Relaxed structures: amorphous SiO2/HfO2 with an oxide layer of 75% B and 25% Th

Each slab has the added oxide between SiO2 below and HfO2 above. Learned potentials melted, quenched and relaxed it. DFT then relaxed only its middle, for up to 12 steps.

A slab (B6Hf24O109Si24Th2), relaxed in r2SCAN:
165
Lattice="10.5 0 0 0 10.5 0 0 0 29" pbc="T T F"
O 4.816 9.271 5.287
O 5.303 1.534 5.413
O 2.946 6.941 5.51
O 7.318 10.379 5.498
O 1.127 8.597 5.601
O 5.71 4.229 5.714
Si 5.718 0.02 5.86
O 1.994 0.681 5.93
O 5.503 6.865 5.995
Si 4.252 7.87 6.003
O 0.053 6.23 6.077
O 7.854 5.862 6.213
Si 1.434 7.113 6.196
O 9.991 10.393 6.204
Si 5.011 2.874 6.295
O 3.381 3.003 6.261
O 0.699 2.908 6.37
Si 1.025 9.971 6.429
Si 8.499 0.38 6.51
O 8.59 2.023 6.487
Si 6.28 5.552 6.501
Si 2.096 2.129 6.686
Si 9.253 5.872 7.045
Si 9.8 2.844 7.217
O 5.594 0.103 7.483
O 3.852 8.416 7.469
O 9.397 4.352 7.583
O 5.571 2.79 7.839
O 1.685 7.072 7.815
O 1.512 9.627 7.959
O 8.112 10.235 7.953
O 6.005 5.307 8.102
O 2.183 1.842 8.291
O 9.069 6.907 8.308
Si 2.499 8.381 8.351
O 10.091 1.973 8.554
Si 6.66 10.375 8.665
Si 5.738 3.947 8.978
O 6.361 8.999 9.385
Si 0.972 1.939 9.451
O 6.456 1.029 9.691
O 4.493 4.299 9.943
Si 9.282 7.071 9.872
O 3.009 8.242 9.866
O 6.869 3.444 10.081
O 10.493 8.101 10.227
O 1.37 3.204 10.4
O 9.702 5.637 10.484
O 0.541 0.836 10.604
O 8.013 7.624 10.745
Si 7.042 1.986 10.805
Si 6.644 8.473 10.87
O 5.453 7.413 11.023
O 8.602 1.704 11.058
Si 3.867 7.645 11.103
Si 4.314 4.779 11.492
O 3.409 6.144 11.461
Si 9.781 0.78 11.653
Si 10.45 8.508 11.808
O 9.385 9.73 11.902
Si 1.694 3.515 11.975
O 6.5 9.627 12.013
O 6.181 1.512 12.12
Si 9.855 5.588 12.1
O 3.261 3.79 12.189
O 5.728 4.774 12.296
O 3.629 8.675 12.32
O 1.326 9.141 12.328
O 0.628 4.656 12.467
O 8.446 5.057 12.641
O 10.127 7.128 12.627
B 5.996 0.254 12.664
O 1.52 2.264 12.973
B 2.419 8.621 12.953
O 9.902 1.335 13.205
Si 7.02 4.637 13.3
B 0.459 2.041 13.786
O 5.381 0.155 13.887
O 7.273 3.177 13.941
O 2.321 7.987 14.13
O 6.77 5.66 14.541
O 0.271 2.489 15.033
B 4.663 0.134 15.051
O 3.518 0.917 15.259
Th 8.604 2.275 15.513
B 6.599 5.051 15.759
O 8.455 0.169 16.113
O 4.976 9.845 16.125
Th 2.206 7.503 16.191
B 2.775 0.518 16.345
O 5.34 5.007 16.285
O 1.801 10.084 16.313
O 7.683 4.441 16.399
O 1.538 5.471 16.403
O 3.073 0.958 17.712
O 0.534 8.073 17.706
O 9.166 2.788 17.75
O 6.637 0.89 18.019
O 3.292 6.317 18.044
O 6.682 8.823 17.957
Hf 8.268 10.119 17.953
O 3.251 8.869 18.098
Hf 5.066 9.975 18.147
O 10.193 0.367 18.249
Hf 5.015 5.095 18.213
O 6.815 6.159 18.181
Hf 1.663 4.866 18.263
Hf 8.294 4.63 18.437
O 10.16 5.483 18.366
Hf 1.39 9.85 18.418
O 3.515 3.758 18.642
O 6.307 3.678 18.763
O 1.202 3.08 19.149
O 8.734 8.493 19.313
Hf 3.031 2.042 19.516
Hf 10.024 2.009 19.48
Hf 10.29 7.207 19.528
Hf 6.873 7.525 19.592
Hf 6.807 2.037 19.67
Hf 3.314 7.545 19.706
O 5.056 8.676 19.829
O 4.856 1.031 19.898
O 1.531 0.738 20.042
O 8.361 0.69 19.996
O 8.491 3.29 20.036
O 1.599 5.979 20.016
O 1.451 8.531 19.987
O 4.947 6.097 20.075
O 8.438 6.078 20.115
O 3.209 1.942 21.709
O 6.705 1.938 21.711
O 10.209 1.937 21.715
O 3.211 7.192 21.717
O 6.707 7.188 21.72
O 10.206 7.188 21.72
O 3.204 4.665 21.912
O 6.705 4.664 21.911
O 10.21 4.661 21.91
O 3.205 9.916 21.915
O 6.708 9.911 21.91
O 10.206 9.912 21.906
Hf 1.455 0.528 22.196
Hf 4.958 0.526 22.197
Hf 8.456 0.527 22.196
Hf 1.457 5.776 22.204
Hf 4.955 5.778 22.205
Hf 8.459 5.778 22.202
Hf 3.206 3.189 23.297
Hf 6.705 3.191 23.295
Hf 10.207 3.191 23.297
Hf 3.206 8.442 23.301
Hf 6.708 8.44 23.302
Hf 10.207 8.444 23.299
O 1.464 1.896 23.669
O 4.958 1.896 23.669
O 8.45 1.899 23.667
O 1.455 4.336 23.73
O 4.952 4.336 23.725
O 8.458 4.338 23.722
O 1.463 7.148 23.673
O 4.957 7.145 23.679
O 8.459 7.148 23.675
O 1.452 9.589 23.724
O 4.958 9.585 23.723
O 8.457 9.589 23.723

A slab (B6Hf24O109Si24Th2), relaxed in r2SCAN:
165
Lattice="10.5 0 0 0 10.5 0 0 0 29" pbc="T T F"
O 3.835 1.949 5.298
O 5.42 7.312 5.297
O 4.566 9.791 5.38
O 4.214 4.76 5.545
O 7.179 9.641 5.458
O 2.009 0.063 5.731
O 2.869 7.014 5.836
O 0.617 8.298 5.788
O 9.753 10.49 5.79
Si 3.579 0.453 5.941
O 0.619 5.64 5.924
Si 5.799 8.831 5.863
Si 4.319 6.324 6.04
O 7.817 1.751 6.147
Si 3.627 3.347 6.144
Si 8.202 0.136 6.27
O 2.006 3.444 6.321
Si 0.658 9.84 6.286
O 9.778 3.491 6.432
Si 1.352 7.005 6.384
Si 0.667 4.243 6.754
Si 8.435 2.931 7.132
O 3.978 0.544 7.519
O 4.425 3.103 7.539
O 5.976 8.555 7.456
O 4.625 6.351 7.643
O 7.401 4.099 7.655
O 0.725 9.852 7.895
O 8.092 10.269 7.865
O 1.272 7.04 8.018
Si 4.677 1.736 8.378
O 0.771 4.534 8.352
O 8.822 2.155 8.499
Si 5.634 7.336 8.469
O 6.238 1.427 8.702
Si 7.788 0.97 8.913
O 6.863 6.361 8.918
Si 7.1 4.76 9.121
Si 0.95 5.939 9.152
Si 1.3 9.976 9.376
O 2.788 9.346 9.528
O 1.322 1.061 9.701
O 3.907 1.893 9.765
O 4.998 7.956 9.823
O 5.9 4.057 9.959
O 8.373 4.575 10.101
O 2.266 5.834 10.094
O 10.17 6.329 10.067
O 8.203 0.596 10.425
O 0.36 9.166 10.419
Si 3.959 8.943 10.554
O 1.611 3.481 10.93
Si 8.977 5.743 11.039
Si 1.376 1.895 11.091
O 4.7 10.279 11.122
Si 4.16 1.302 11.249
Si 2.483 4.789 11.31
Si 5.479 3.842 11.531
O 4.02 4.544 11.634
O 7.864 6.719 11.665
Si 9.005 0.826 11.832
O 10.435 1.633 11.757
O 2.689 1.379 11.942
O 5.272 2.263 11.909
O 3.399 8.203 11.892
Si 0.179 8.999 12.023
O 9.714 5.045 12.376
O 9.395 9.859 12.439
O 0.071 7.462 12.486
O 6.507 4.449 12.605
O 1.852 5.458 12.65
O 8.099 1.641 12.845
O 1.562 9.48 12.752
B 2.585 8.593 12.904
Si 0.382 5.98 13.019
Hf 6.717 6.578 13.361
O 4.787 6.768 13.858
O 2.717 7.992 14.147
Th 7.761 3.108 14.389
O 7.438 7.995 14.416
B 3.655 6.942 14.535
O 0.358 6.063 14.631
O 7.269 5.365 14.913
O 6.06 2.231 15.248
O 9.872 4.125 15.67
B 10.229 5.415 15.703
O 3.122 6.37 15.654
O 10.353 8.79 15.673
O 5.229 4.91 16.037
B 6.424 5.484 16.068
Hf 1.466 7.842 16.066
O 9.006 1.835 16.19
O 3.299 1.042 16.368
Th 8.345 8.302 16.437
O 10.069 6.309 16.724
B 2.224 0.323 16.789
O 2.306 9.45 16.788
Hf 5.092 1.684 16.928
O 7.138 0.591 17.049
B 7.905 1.729 16.985
O 6.956 6.206 17.073
O 1.727 3.986 17.162
Hf 3.598 4.878 17.233
O 1.061 0.893 17.336
Hf 0.11 2.874 17.33
O 7.432 2.852 17.658
O 6.582 8.615 17.695
O 4.403 3.221 17.835
O 1.636 7.002 17.914
O 9.014 9.795 18.542
O 5.08 0.511 18.638
O 9.69 4.317 18.576
O 4.293 6.158 18.647
Hf 10.371 6.145 18.821
O 8.642 7.083 18.869
O 9.794 1.892 19.046
Hf 6.635 6.85 19.01
Hf 7.072 10.205 18.983
Hf 0.24 0.048 19.259
Hf 8.117 3.262 19.534
Hf 2.768 7.111 19.594
O 3.8 8.777 19.739
O 1.935 1.123 19.861
O 7.018 4.991 19.874
O 1.179 8.729 19.916
Hf 3.713 0.13 19.991
O 7.121 1.57 20.002
O 1.454 5.523 19.976
O 6.601 8.602 20.073
O 5.183 3.397 21.603
O 10.437 3.381 21.604
O 5.186 6.887 21.603
O 10.441 6.884 21.605
O 5.185 10.385 21.596
O 10.434 10.39 21.599
O 2.462 3.391 21.802
O 7.711 3.391 21.797
O 2.464 6.888 21.799
O 7.716 6.885 21.792
O 2.462 10.39 21.791
O 7.708 10.386 21.802
Hf 1.346 1.639 22.085
Hf 6.599 1.639 22.084
Hf 1.349 5.139 22.09
Hf 6.595 5.139 22.088
Hf 1.349 8.639 22.082
Hf 6.598 8.634 22.084
Hf 3.932 3.39 23.189
Hf 9.183 3.386 23.186
Hf 3.934 6.889 23.188
Hf 9.182 6.885 23.186
Hf 3.932 10.388 23.179
Hf 9.185 10.386 23.184
O 2.785 1.637 23.61
O 5.225 1.64 23.551
O 8.036 1.639 23.612
O 10.476 1.634 23.558
O 2.785 5.142 23.619
O 5.226 5.142 23.562
O 8.034 5.139 23.614
O 10.475 5.134 23.56
O 2.785 8.643 23.609
O 5.226 8.639 23.555
O 8.036 8.632 23.612
O 10.476 8.641 23.552

A slab (B6Hf24O109Si24Th2), relaxed in r2SCAN:
165
Lattice="10.5 0 0 0 10.5 0 0 0 29" pbc="T T F"
O 3.696 0.195 5.308
O 1.957 2.213 5.345
O 0.95 10.071 5.394
O 6.264 9.827 5.508
O 7.103 7.134 5.681
O 8.821 9.131 5.691
Si 2.177 0.62 5.768
O 6.562 4.452 5.776
O 9.173 5.46 5.771
O 1.336 4.87 5.862
O 0.394 7.495 6.022
O 3.919 3.954 6.12
Si 7.304 8.705 6.136
Si 5.102 0.3 6.164
Si 2.313 3.588 6.212
Si 7.601 5.665 6.218
Si 10.387 9.056 6.178
O 5.554 1.892 6.284
Si 0.138 5.901 6.372
Si 5.445 3.518 6.578
O 2.238 0.575 7.376
O 4.855 10.169 7.648
O 6.982 8.707 7.749
O 10.259 9.547 7.721
O 2.057 3.175 7.759
O 7.612 5.646 7.84
O 0.058 5.784 7.987
O 5.776 3.847 8.168
Si 1.889 1.726 8.444
O 2.373 6.582 8.487
Si 5.565 8.991 8.514
O 4.657 7.613 8.553
O 0.335 1.472 8.84
Si 6.919 4.729 8.972
Si 10.296 10.442 9.05
Si 1.039 6.022 9.234
Si 3.486 7.128 9.518
O 8.069 3.783 9.643
O 2.827 1.454 9.725
O 8.769 10.377 9.698
O 6.053 9.57 9.931
O 6.809 1.637 10.132
O 1.473 4.738 10.16
O 6.33 5.576 10.243
O 0.707 9.818 10.204
Si 7.254 0.109 10.327
O 0.623 7.198 10.285
O 2.944 8.385 10.405
O 3.782 5.921 10.546
Si 7.768 2.763 10.898
Si 1.398 8.497 10.938
Si 2.803 4.776 11.135
O 3.591 3.376 11.228
Si 3.171 1.803 11.272
O 8.986 1.989 11.587
Si 6.63 5.271 11.837
O 6.817 3.646 11.941
O 7.332 10.329 11.914
O 4.274 0.864 11.977
O 9.186 8.267 12.032
O 1.777 1.673 12.138
O 8.054 5.91 12.181
O 1.241 8.956 12.44
Th 9.816 10.384 12.369
O 2.415 5.187 12.647
Si 9.146 6.892 12.828
O 0.006 6.046 12.935
O 5.551 5.957 12.893
Th 5.559 10.13 13.287
Si 1.294 2.085 13.648
O 0.57 3.526 13.576
Si 1.087 5.065 13.555
O 0.285 0.95 14.12
O 8.159 9.652 14.126
Si 5.399 6.568 14.43
O 8.748 7.207 14.392
O 6.447 7.902 14.478
O 2.652 2.214 14.573
O 3.963 7.352 14.742
B 7.844 8.168 14.72
O 6.114 0.824 14.918
O 1.444 5.379 15.096
O 4.229 9.646 15.319
B 3.415 8.509 15.373
B 8.347 10.045 15.419
O 5.674 5.361 15.458
B 3.128 2.636 15.761
O 8.689 0.759 15.899
O 4.468 2.627 16.038
O 2.214 8.635 15.984
O 8.163 8.842 16.085
Hf 5.152 0.534 16.634
Hf 6.096 3.807 16.726
B 9.662 0.989 16.814
O 2.319 3.034 16.816
O 8.098 3.831 16.774
Hf 1.468 4.916 16.955
O 10.451 0.036 17.353
B 9.243 3.552 17.366
O 9.75 2.214 17.523
O 1.799 6.679 17.624
O 6.236 1.944 17.736
Hf 1.189 8.688 17.741
O 6.374 9.919 17.724
O 10.172 4.549 17.751
O 6.793 6.963 17.865
O 3.454 0.819 18.014
O 9.86 7.707 17.988
Hf 7.901 8.523 18.123
O 5.448 4.555 18.367
O 3.052 8.514 18.684
O 2.644 4.652 18.783
Hf 3.095 2.699 18.914
O 8.424 10.137 19.29
Hf 6.642 0.83 19.434
Hf 2.988 6.562 19.403
Hf 10.082 0.851 19.472
Hf 6.542 5.855 19.454
Hf 9.768 6.192 19.456
O 1.086 9.919 19.497
O 8.306 4.912 19.552
Hf 3.277 10.199 19.742
O 1.412 2.118 19.83
O 8.347 1.985 19.995
O 4.68 2.203 19.981
O 4.842 6.972 20
O 1.164 7.096 20.033
O 8.243 7.433 19.965
O 5.146 10.016 19.984
O 3.043 0.854 21.599
O 6.547 0.854 21.6
O 10.046 0.854 21.601
O 3.05 6.105 21.6
O 6.552 6.104 21.596
O 10.048 6.103 21.599
O 3.051 3.382 21.8
O 6.553 3.383 21.797
O 10.051 3.382 21.798
O 3.05 8.633 21.794
O 6.549 8.632 21.791
O 10.05 8.632 21.794
Hf 1.3 2.27 22.085
Hf 4.803 2.272 22.084
Hf 8.3 2.269 22.086
Hf 1.3 7.521 22.081
Hf 4.799 7.521 22.079
Hf 8.3 7.52 22.079
Hf 3.051 4.856 23.186
Hf 6.553 4.859 23.184
Hf 10.05 4.856 23.186
Hf 3.049 10.107 23.184
Hf 6.548 10.105 23.183
Hf 10.048 10.106 23.184
O 1.297 0.902 23.558
O 4.797 0.903 23.556
O 8.298 0.903 23.561
O 1.3 3.71 23.614
O 4.804 3.712 23.61
O 8.301 3.713 23.611
O 1.301 6.151 23.554
O 4.803 6.152 23.553
O 8.3 6.155 23.557
O 1.299 8.961 23.606
O 4.8 8.96 23.607
O 8.297 8.962 23.603

A slab (B6Hf24O109Si24Th2), relaxed in r2SCAN:
165
Lattice="10.5 0 0 0 10.5 0 0 0 29" pbc="T T F"
O 8.274 3.358 5.196
O 6.327 1.685 5.277
O 5.627 4.313 5.512
O 10.084 5.055 5.605
O 4.597 10.316 5.638
O 1.891 0.118 5.736
Si 6.782 3.162 5.768
O 0.167 2.249 5.911
O 9.786 10.264 6.037
Si 9.652 3.538 6.052
O 1.067 7.062 6.058
O 9.02 7.674 6.078
O 7.184 9.766 6.14
Si 5.993 0.391 6.205
O 3.271 8.268 6.277
Si 0.534 0.724 6.44
O 3.303 5.57 6.353
Si 10.114 6.482 6.416
Si 3.222 9.884 6.358
Si 8.67 9.215 6.568
Si 4.653 4.762 6.777
Si 2.508 6.942 6.77
O 6.888 3.154 7.396
O 4.352 3.371 7.614
O 9.363 3.619 7.635
O 5.704 0.952 7.729
O 5.41 5.811 7.743
O 3.261 10.345 7.91
O 9.987 6.098 8.008
O 0.81 0.624 8.069
Si 5.638 2.513 8.202
O 8.748 9.251 8.19
O 2.224 7.022 8.362
Si 9.175 4.836 8.674
O 6.569 7.898 8.688
O 7.698 5.417 8.938
Si 6.348 6.304 8.943
Si 2.168 0.381 8.959
Si 7.67 8.937 9.351
O 2.606 1.764 9.685
O 5.792 2.784 9.771
Si 2.025 6.641 9.906
O 6.964 10.312 9.874
O 9.739 4.212 10.049
O 1.719 5.043 10.058
O 2.022 9.778 10.164
O 5.737 6.001 10.383
O 3.431 7.035 10.605
O 8.341 8.304 10.698
O 4.459 10.307 10.718
O 0.893 7.304 10.915
Si 0.554 4.333 10.962
Si 5.996 10.448 11.169
Si 2.568 2.166 11.266
Si 5.521 2.839 11.368
Si 3.045 9.96 11.432
O 1.198 2.968 11.536
O 3.921 2.979 11.626
O 6.133 1.413 11.907
Si 6.077 5.754 11.932
O 6.198 4.131 12.107
O 6.294 9.152 12.098
O 2.541 0.815 12.187
O 0.1 5.211 12.247
Si 3.536 7.164 12.22
Si 7.646 8.221 12.186
O 7.369 6.613 12.387
Si 0.811 6.654 12.441
O 3.257 8.76 12.497
O 4.874 6.464 12.762
O 2.34 6.349 12.912
O 8.402 8.809 13.452
O 0.136 7.475 13.6
O 9.02 3.803 14.171
B 9.537 4.941 14.777
B 8.498 2.901 15.036
Hf 9.435 8.14 15.004
O 8.655 5.999 15.081
O 8.969 1.625 15.187
O 0.278 4.851 15.298
O 0.228 9.648 15.442
O 5.163 0.121 15.673
O 5.38 5.572 15.849
O 2.713 10.328 15.766
O 7.468 3.268 15.909
B 4.034 9.905 15.877
O 2.386 6.661 16.13
O 7.797 8.888 16.196
O 4.079 8.562 16.326
Th 0.551 1.125 16.429
Th 7.087 0.84 16.539
Hf 7.23 5.288 16.489
Hf 1.756 8.578 16.577
O 0.065 7.394 16.659
Hf 4.228 6.626 17
Hf 0.838 5.526 17.072
B 6.961 8.446 17.172
O 6.662 7.145 17.418
O 9.212 0.508 17.582
O 5.133 2.236 17.671
O 9.176 5.182 17.703
O 0.748 3.265 17.782
O 6.354 9.453 17.929
O 2.802 5.242 18.048
O 1.01 10.022 17.957
O 6.389 4.657 18.227
O 3.091 0.97 18.255
B 4.272 1.566 18.499
O 2.57 8.098 18.559
O 7.272 1.355 18.994
B 0.633 2.969 19.128
O 0.692 6.373 19.194
O 4.585 6.768 19.156
Hf 6.153 3.01 19.408
O 0.359 1.671 19.514
Hf 2.588 9.914 19.495
Hf 9.811 10.493 19.485
Hf 9.428 5.481 19.647
Hf 2.637 6.214 19.687
O 4.794 1.432 19.812
Hf 6.247 5.931 19.808
Hf 6.232 10.281 19.753
O 8.001 6.783 19.905
O 0.698 3.957 20.094
O 7.817 4.08 20.206
O 4.744 4.235 20.227
O 4.435 9.342 20.193
O 8.056 9.557 20.178
O 0.815 9.368 20.271
O 2.685 0.113 21.812
O 6.186 0.117 21.813
O 9.677 0.117 21.813
O 2.685 5.364 21.817
O 6.186 5.368 21.818
O 9.678 5.369 21.819
O 2.688 2.838 22.007
O 6.19 2.84 22.013
O 9.688 2.841 22.011
O 2.688 8.087 22.009
O 6.188 8.089 22.013
O 9.686 8.09 22.011
Hf 0.938 3.953 22.299
Hf 4.438 3.953 22.299
Hf 7.938 3.958 22.302
Hf 0.938 9.201 22.295
Hf 4.439 9.202 22.296
Hf 7.937 9.207 22.299
Hf 2.688 1.366 23.395
Hf 6.189 1.367 23.398
Hf 9.687 1.368 23.397
Hf 2.688 6.616 23.399
Hf 6.189 6.617 23.403
Hf 9.686 6.619 23.402
O 0.935 0.072 23.765
O 4.437 0.071 23.767
O 7.936 0.073 23.775
O 0.939 2.513 23.824
O 4.437 2.513 23.825
O 7.939 2.515 23.825
O 0.936 5.323 23.77
O 4.438 5.322 23.772
O 7.935 5.324 23.78
O 0.938 7.764 23.825
O 4.437 7.764 23.826
O 7.939 7.766 23.827

A slab (B6Hf24O109Si24Th2), relaxed in r2SCAN:
165
Lattice="10.5 0 0 0 10.5 0 0 0 29" pbc="T T F"
O 10.432 10.447 5.057
O 2.629 0.649 5.158
O 0.204 5.222 5.155
O 7.85 9.579 5.181
O 0.784 2.546 5.336
O 2.8 4.302 5.275
O 8.093 5.905 5.346
O 5.471 4.987 5.387
O 6.049 7.687 5.54
O 9.876 7.841 5.509
Si 1.084 0.961 5.639
O 5.212 10.276 5.554
Si 1.238 4.073 5.737
Si 9.383 9.387 5.75
O 4.524 2.376 5.871
Si 6.55 6.152 5.853
Si 9.622 6.257 5.856
Si 6.425 9.243 5.938
Si 4.026 0.804 6.027
Si 4.257 4.004 5.97
O 1.032 0.646 7.227
O 1.184 4.244 7.348
O 6.723 6.075 7.448
O 9.28 9.691 7.356
O 4.113 4.438 7.528
O 9.85 6.064 7.474
O 6.734 9.429 7.54
O 3.598 0.367 7.56
Si 2.177 0.593 8.349
Si 8.024 10.09 8.304
O 7.815 1.216 8.394
Si 0.467 5.274 8.368
O 1.478 6.626 8.405
O 5.628 2.714 8.674
O 1.726 9.502 8.777
Si 4.524 3.931 8.977
O 3.681 7.855 9.005
Si 6.53 6.104 9.053
Si 2.057 7.958 9.104
Si 6.884 2.013 9.482
O 5.421 5.075 9.654
O 8.428 9.473 9.732
O 2.546 1.238 9.77
O 3.078 3.851 9.751
O 7.943 5.773 9.755
O 6.071 7.488 9.75
O 0.437 4.729 9.856
O 7.84 3.01 10.346
Si 4.639 7.999 10.292
O 6.331 1.033 10.611
Si 1.701 4.075 10.64
O 1.635 7.745 10.667
O 4.928 9.495 10.78
O 1.036 2.661 11.12
Si 2.231 1.583 11.343
Si 8.192 6.085 11.332
Si 8.727 9.039 11.263
O 9.02 7.454 11.418
O 3.811 7.379 11.589
Si 6.009 10.334 11.629
B 2.484 7.758 11.728
Si 8.092 3.322 11.921
O 8.922 4.749 11.945
O 10.09 9.674 11.86
O 2.163 4.827 11.993
O 7.382 9.531 12.043
O 1.863 0.314 12.231
O 3.356 2.464 12.163
O 6.824 6.318 12.196
O 8.829 2.121 12.756
O 6.76 3.552 12.797
Si 0.928 9.602 12.781
O 1.938 8.307 12.865
O 5.309 0.349 12.965
Si 3.054 3.871 13.006
O 4.344 4.685 13.464
Hf 6.229 5.223 13.665
B 8.609 1.867 14.08
O 2.127 3.464 14.275
O 0.471 9.817 14.317
O 9.618 7.277 14.637
O 7.496 1.448 14.755
O 8.124 5.386 14.825
B 9.407 5.939 14.809
O 9.653 2.139 14.992
Th 5.166 0.351 15.103
O 10.426 5.127 15.238
O 5.308 8.59 15.275
O 5.788 6.24 15.473
B 4.897 7.33 15.486
Hf 0.697 3.353 15.59
O 3.56 6.994 15.736
O 4.72 2.514 15.83
Hf 10.215 8.779 15.771
O 3.056 10.461 15.993
O 8.708 9.989 16.28
B 2.042 0.608 16.546
Hf 8.306 1.83 16.708
O 2.056 2.003 16.69
O 7.231 3.399 17.105
O 0.874 7.574 17.118
O 0.877 10.492 17.087
Hf 3.714 3.237 17.23
O 1.786 4.401 17.178
Th 7.513 5.566 17.158
Hf 2.507 6.361 17.195
O 6.339 0.388 17.325
O 9.967 3.027 17.344
O 8.808 7.528 17.294
O 6.231 7.675 17.829
O 4.215 5.257 17.896
Hf 7.711 9.228 17.869
O 8.73 0.935 18.493
O 3.281 7.719 18.537
O 9.416 5.416 18.636
O 4.385 2.313 18.788
Hf 0.369 4.025 18.845
Hf 10.277 7.258 18.823
Hf 0.039 0.368 18.931
B 2.811 8.952 18.908
O 3.664 9.991 18.875
Hf 5.232 0.583 19.05
Hf 5.128 6.687 19.075
O 9.424 9.089 19.113
O 1.36 5.843 19.295
O 1.514 9.117 19.411
O 1.051 2.124 19.481
O 6.813 5.775 19.553
O 6.674 9.668 19.576
O 5.177 7.609 20.881
O 0.063 4.064 20.998
O 0.036 0.313 21.113
O 5.166 4.399 21.097
O 10.496 7.378 21.071
O 5.362 0.522 21.247
O 2.628 4.026 21.249
O 2.55 7.487 21.19
O 2.567 0.369 21.335
Hf 1.727 2.233 21.477
O 7.822 3.726 21.539
Hf 1.521 5.688 21.495
Hf 6.554 9.182 21.483
Hf 1.439 9.184 21.559
Hf 6.763 5.552 21.666
O 7.798 7.578 21.71
O 7.873 0.094 22.135
Hf 6.675 2.031 22.625
Hf 4.037 7.46 22.604
Hf 9.401 3.912 22.723
Hf 4.157 4.161 22.758
Hf 9.459 7.253 22.761
Hf 4.089 0.274 22.857
Hf 9.634 0.574 22.856
O 3.313 2.238 22.927
O 0.398 2.237 23.002
O 5.386 5.99 23.04
O 0.207 5.664 23.065
O 2.894 5.778 23.093
O 5.332 8.997 23.052
O 8.267 5.604 23.183
O 2.783 9.121 23.166
O 10.306 9.148 23.209
O 5.846 3.517 23.544
O 8.485 2.184 23.565
O 5.615 0.964 23.864

A slab (B6Hf24O109Si24Th2), relaxed in r2SCAN:
165
Lattice="10.5 0 0 0 10.5 0 0 0 29" pbc="T T F"
O 8.019 7.15 5.242
O 6.321 9.27 5.348
O 5.318 6.712 5.494
O 4.869 4.063 5.635
O 8.17 0.663 5.698
Si 6.573 7.713 5.82
O 5.598 1.404 5.87
O 0.346 6.641 5.889
O 3.066 2.214 6.048
Si 6.651 0.181 6.134
O 2.818 5.676 6.141
Si 4.449 5.534 6.235
O 0.367 1.914 6.286
Si 9.285 6.987 6.281
Si 4.62 2.615 6.367
O 8.524 3.012 6.467
Si 9.27 1.555 6.563
O 1.88 10.378 6.613
Si 1.857 1.486 6.845
Si 1.638 6.504 6.891
O 9.398 8.479 6.933
O 8.886 5.684 7.163
O 2.342 7.92 7.211
O 6.735 7.722 7.44
Si 8.494 4.187 7.579
O 6.513 10.289 7.732
O 4.791 5.529 7.83
Si 1.972 9.331 7.846
O 9.37 0.597 7.886
O 4.869 2.918 7.969
Si 9.541 9.507 8.189
O 7.057 4.287 8.28
O 2.27 1.735 8.432
O 1.124 5.967 8.358
O 9.59 3.572 8.607
Si 5.484 4.293 8.624
Si 6.81 8.898 8.55
O 0.569 9.319 8.682
O 3.149 9.835 8.838
Si 0.094 4.921 9.23
O 8.326 9.018 9.159
Si 2.817 0.763 9.614
O 9.339 5.797 9.79
O 5.777 8.879 9.817
O 5.31 4.239 10.22
O 4.114 1.426 10.298
O 4.702 6.641 10.421
O 0.939 4.58 10.604
O 1.611 0.563 10.666
O 6.83 1.328 10.795
Si 4.885 8.155 10.942
Si 8.592 5.304 11.145
Si 5.615 5.525 11.121
O 7.168 6.077 11.082
O 8.108 3.753 11.213
O 3.397 8.632 11.322
Si 5.278 1.364 11.415
Si 7.289 2.521 11.853
Si 0.918 0.29 12.084
O 9.794 0.327 12.084
Si 0.835 5.332 12.088
O 1.677 6.733 12.086
O 5.694 2.726 12.305
O 9.711 5.596 12.3
O 4.916 0.174 12.42
O 5.711 7.99 12.408
Si 2.383 8.133 12.505
O 5.361 5.619 12.731
O 1.245 9.274 12.659
B 6.046 6.784 13.039
O 8.131 2.021 13.122
O 1.496 1.287 13.207
O 1.417 4.453 13.323
Si 8.797 0.555 13.376
O 7.657 9.944 13.554
O 7.038 6.835 13.947
O 3.246 8.119 13.897
Th 5.61 9.772 14.3
O 9.632 0.637 14.764
O 8.195 4.981 14.994
B 7.424 6.115 15.058
O 1.371 6.559 15.183
Th 1.219 0.607 15.259
Hf 1.584 4.469 15.279
O 3.536 0.292 15.389
O 10.2 3.959 15.678
O 6.168 1.127 15.835
O 4.868 3.568 15.79
B 0.569 7.509 15.758
O 2.281 2.66 15.89
O 3.554 5.572 15.887
Hf 3.203 7.681 15.884
O 4.992 8.333 15.911
B 9.011 4.495 15.976
O 1.229 8.717 15.984
O 7.03 6.612 16.228
O 9.905 7.128 16.324
B 4.515 4.716 16.361
Hf 4.205 1.79 16.452
O 8.673 4.626 17.399
O 8.084 9.619 17.394
Hf 7.048 0.791 17.588
O 1.301 5.041 17.597
O 5.107 4.996 17.616
O 0.824 0.6 17.755
O 5.007 0.471 17.907
O 3.066 8.544 17.932
O 8.954 1.602 18.083
Hf 6.687 6.277 18.079
Hf 10.177 6.267 18.101
O 3.462 2.711 18.366
B 10.276 1.183 18.608
O 6.702 2.559 18.744
O 8.395 7.047 18.808
O 5.654 7.66 18.842
Hf 1.538 9.492 18.848
O 0.187 8.012 18.931
Hf 8.65 3.401 19.137
Hf 1.754 3.78 19.058
Hf 8.612 9 19.137
Hf 4.786 9.384 19.064
Hf 5.023 3.717 19.223
O 0.152 2.431 19.255
O 6.805 4.903 19.642
O 6.829 10.159 19.587
O 10.095 10.496 19.594
O 3.304 4.877 19.729
O 10.181 4.903 19.654
O 3.122 10.344 19.741
O 1.5 3.814 21.293
O 4.995 3.816 21.295
O 8.505 3.818 21.295
O 1.495 9.065 21.288
O 5.005 9.066 21.289
O 8.5 9.068 21.288
O 1.504 1.093 21.476
O 4.998 1.094 21.481
O 8.501 1.093 21.481
O 1.501 6.34 21.486
O 5 6.342 21.483
O 8.498 6.343 21.484
Hf 3.25 5.223 21.778
Hf 6.749 5.226 21.775
Hf 10.249 5.224 21.778
Hf 3.25 10.476 21.767
Hf 6.75 10.477 21.769
Hf 10.252 10.474 21.768
Hf 1.502 2.558 22.874
Hf 4.999 2.559 22.876
Hf 8.503 2.559 22.874
Hf 1.5 7.809 22.872
Hf 5.001 7.811 22.872
Hf 8.5 7.813 22.873
O 6.75 3.852 23.246
O 3.248 9.1 23.235
O 6.752 9.105 23.244
O 10.249 9.104 23.243
O 3.25 1.406 23.301
O 6.75 1.412 23.297
O 10.254 1.409 23.294
O 3.246 3.849 23.252
O 10.254 3.852 23.252
O 3.252 6.66 23.304
O 6.748 6.663 23.301
O 10.248 6.662 23.301
